Relaxed structures from a DFT study of BN adsorbed on Al-terminated RuAl(100)

They can include metastable forms and reference structures, such as a clean host or a free molecule. Learned potentials proposed many of the starting structures, and made any amorphous part.

A slab (Al48BNRu36), relaxed in rev-vdW-DF2 with the first 48 atoms held:
86
Lattice="10.7907 0 0 -4.1503 9.9606 0 0 0 22.5" pbc="T T F"
Al 0 0 6
Al 4.15 0.83 6
Al 8.3 1.66 6
Al 1.66 2.49 6
Al 5.81 3.32 6
Al -0.83 4.15 6
Al 3.32 4.98 6
Al 7.471 5.81 6
Al 0.83 6.64 6
Al 4.98 7.471 6
Al -1.66 8.3 6
Al 2.49 9.131 6
Ru 2.075 0.415 7.496
Ru 6.225 1.245 7.496
Ru -0.415 2.075 7.496
Ru 3.735 2.905 7.496
Ru 7.886 3.735 7.496
Ru 1.245 4.565 7.496
Ru 5.395 5.395 7.496
Ru -1.245 6.225 7.496
Ru 2.905 7.056 7.496
Ru 7.055 7.886 7.496
Ru 0.415 8.716 7.496
Ru 4.565 9.546 7.496
Al 0 0 8.993
Al 4.15 0.83 8.993
Al 8.3 1.66 8.993
Al 1.66 2.49 8.993
Al 5.81 3.32 8.993
Al -0.83 4.15 8.993
Al 3.32 4.98 8.993
Al 7.471 5.81 8.993
Al 0.83 6.64 8.993
Al 4.98 7.471 8.993
Al -1.66 8.3 8.993
Al 2.49 9.131 8.993
Ru 2.075 0.415 10.489
Ru 6.225 1.245 10.489
Ru -0.415 2.075 10.489
Ru 3.735 2.905 10.489
Ru 7.886 3.735 10.489
Ru 1.245 4.565 10.489
Ru 5.395 5.395 10.489
Ru -1.245 6.225 10.489
Ru 2.905 7.056 10.489
Ru 7.055 7.886 10.489
Ru 0.415 8.716 10.489
Ru 4.565 9.546 10.489
Al 0.005 0.011 11.964
Al 4.144 0.823 11.981
Al 8.289 1.684 11.965
Al 1.669 2.474 11.972
Al 5.815 3.328 11.981
Al -0.828 4.131 11.954
Al 3.338 4.978 11.972
Al 7.457 5.805 11.985
Al 0.848 6.646 11.954
Al 4.972 7.462 11.964
Al -1.661 8.315 11.985
Al 2.464 9.132 11.965
Ru -1.224 6.212 13.433
Ru 6.218 1.25 13.548
Ru -0.416 2.083 13.513
Ru 3.741 2.901 13.531
Ru 1.264 4.553 13.527
Ru 2.898 7.053 13.513
Ru 7.019 7.91 13.54
Ru 4.543 9.561 13.479
Ru 2.07 0.375 13.569
Ru 7.891 3.757 13.568
Ru 5.43 5.416 13.569
Ru 0.398 8.702 13.568
Al 10.736 0.058 14.811
Al 4.137 0.825 14.81
Al 8.302 1.663 14.785
Al 1.666 2.467 14.787
Al 5.809 3.334 14.81
Al -0.808 4.167 14.776
Al 3.344 4.984 14.787
Al 0.824 6.613 14.776
Al 4.906 7.498 14.811
Al 2.489 9.128 14.785
Al 7.604 5.794 14.938
Al -1.593 8.183 14.938
B 7.066 7.878 15.678
N -2.737 7.22 16.309

A slab (Al48BNRu36), relaxed in rev-vdW-DF2 with the first 48 atoms held:
86
Lattice="10.7907 0 0 -4.1503 9.9606 0 0 0 22.5" pbc="T T F"
Al 0 0 6
Al 4.15 0.83 6
Al 8.3 1.66 6
Al 1.66 2.49 6
Al 5.81 3.32 6
Al -0.83 4.15 6
Al 3.32 4.98 6
Al 7.471 5.81 6
Al 0.83 6.64 6
Al 4.98 7.471 6
Al -1.66 8.3 6
Al 2.49 9.131 6
Ru 2.075 0.415 7.496
Ru 6.225 1.245 7.496
Ru -0.415 2.075 7.496
Ru 3.735 2.905 7.496
Ru 7.886 3.735 7.496
Ru 1.245 4.565 7.496
Ru 5.395 5.395 7.496
Ru -1.245 6.225 7.496
Ru 2.905 7.056 7.496
Ru 7.055 7.886 7.496
Ru 0.415 8.716 7.496
Ru 4.565 9.546 7.496
Al 0 0 8.993
Al 4.15 0.83 8.993
Al 8.3 1.66 8.993
Al 1.66 2.49 8.993
Al 5.81 3.32 8.993
Al -0.83 4.15 8.993
Al 3.32 4.98 8.993
Al 7.471 5.81 8.993
Al 0.83 6.64 8.993
Al 4.98 7.471 8.993
Al -1.66 8.3 8.993
Al 2.49 9.131 8.993
Ru 2.075 0.415 10.489
Ru 6.225 1.245 10.489
Ru -0.415 2.075 10.489
Ru 3.735 2.905 10.489
Ru 7.886 3.735 10.489
Ru 1.245 4.565 10.489
Ru 5.395 5.395 10.489
Ru -1.245 6.225 10.489
Ru 2.905 7.056 10.489
Ru 7.055 7.886 10.489
Ru 0.415 8.716 10.489
Ru 4.565 9.546 10.489
Al 2.488 9.149 11.949
Al 4.141 0.844 11.968
Al 8.313 1.64 11.959
Al 1.669 2.497 11.978
Al 5.798 3.328 11.972
Al -0.805 4.153 11.962
Al 3.32 4.959 11.981
Al 7.463 5.822 11.986
Al 0.802 6.634 11.954
Al 4.998 7.478 11.981
Al -1.676 8.298 11.972
Al 6.641 9.95 11.977
Ru 2.881 7.07 13.408
Ru 2.074 0.418 13.527
Ru 6.23 1.234 13.502
Ru -0.405 2.069 13.537
Ru 7.904 3.727 13.455
Ru -1.245 6.224 13.535
Ru 0.401 8.727 13.519
Ru 3.751 2.941 13.577
Ru 1.258 4.578 13.561
Ru 5.386 5.401 13.566
Ru 7.024 7.862 13.564
Ru 4.561 9.537 13.558
Al 4.152 0.847 14.784
Al 8.297 1.677 14.774
Al 1.672 2.491 14.803
Al 5.88 3.272 14.802
Al -0.834 4.142 14.78
Al 0.847 6.666 14.773
Al -1.676 8.3 14.784
Al 2.472 9.105 14.766
Al -4.144 9.945 14.801
Al 3.258 5.037 14.912
Al 7.576 5.767 14.891
Al 4.869 7.512 14.893
B 5.808 5.514 15.989
N 4.532 5.944 16.049

A slab (Al48BNRu36), relaxed in rev-vdW-DF2 with the first 48 atoms held:
86
Lattice="10.7907 0 0 -4.1503 9.9606 0 0 0 22.5" pbc="T T F"
Al 0 0 6
Al 4.15 0.83 6
Al 8.3 1.66 6
Al 1.66 2.49 6
Al 5.81 3.32 6
Al -0.83 4.15 6
Al 3.32 4.98 6
Al 7.471 5.81 6
Al 0.83 6.64 6
Al 4.98 7.471 6
Al -1.66 8.3 6
Al 2.49 9.131 6
Ru 2.075 0.415 7.496
Ru 6.225 1.245 7.496
Ru -0.415 2.075 7.496
Ru 3.735 2.905 7.496
Ru 7.886 3.735 7.496
Ru 1.245 4.565 7.496
Ru 5.395 5.395 7.496
Ru -1.245 6.225 7.496
Ru 2.905 7.056 7.496
Ru 7.055 7.886 7.496
Ru 0.415 8.716 7.496
Ru 4.565 9.546 7.496
Al 0 0 8.993
Al 4.15 0.83 8.993
Al 8.3 1.66 8.993
Al 1.66 2.49 8.993
Al 5.81 3.32 8.993
Al -0.83 4.15 8.993
Al 3.32 4.98 8.993
Al 7.471 5.81 8.993
Al 0.83 6.64 8.993
Al 4.98 7.471 8.993
Al -1.66 8.3 8.993
Al 2.49 9.131 8.993
Ru 2.075 0.415 10.489
Ru 6.225 1.245 10.489
Ru -0.415 2.075 10.489
Ru 3.735 2.905 10.489
Ru 7.886 3.735 10.489
Ru 1.245 4.565 10.489
Ru 5.395 5.395 10.489
Ru -1.245 6.225 10.489
Ru 2.905 7.056 10.489
Ru 7.055 7.886 10.489
Ru 0.415 8.716 10.489
Ru 4.565 9.546 10.489
Al 10.776 0.027 11.954
Al 4.161 0.811 11.951
Al 8.298 1.662 11.98
Al 1.638 2.493 11.951
Al 5.823 3.328 11.984
Al -0.843 4.157 11.978
Al 3.322 4.995 11.983
Al 7.479 5.794 11.984
Al 0.832 6.639 11.98
Al 4.962 7.472 11.984
Al -1.63 8.297 11.954
Al 2.501 9.122 11.978
Ru 3.724 2.888 13.438
Ru 7.075 7.915 13.403
Ru 2.08 0.423 13.496
Ru 6.225 1.235 13.53
Ru -0.418 2.081 13.535
Ru 1.236 4.561 13.529
Ru 0.421 8.715 13.534
Ru 7.861 3.764 13.564
Ru 5.4 5.402 13.562
Ru -1.258 6.231 13.569
Ru 2.941 7.044 13.565
Ru 4.575 9.536 13.568
Al 4.14 0.844 14.777
Al 8.296 1.676 14.787
Al 1.677 2.487 14.777
Al -0.844 4.143 14.806
Al 0.847 6.642 14.787
Al -1.685 8.323 14.771
Al 2.489 9.114 14.806
Al -4.12 9.946 14.771
Al 5.756 3.242 14.868
Al 3.27 4.9 14.867
Al 7.506 5.901 14.912
Al 5.049 7.539 14.912
B 5.212 5.108 15.954
N 5.959 6.243 16.022
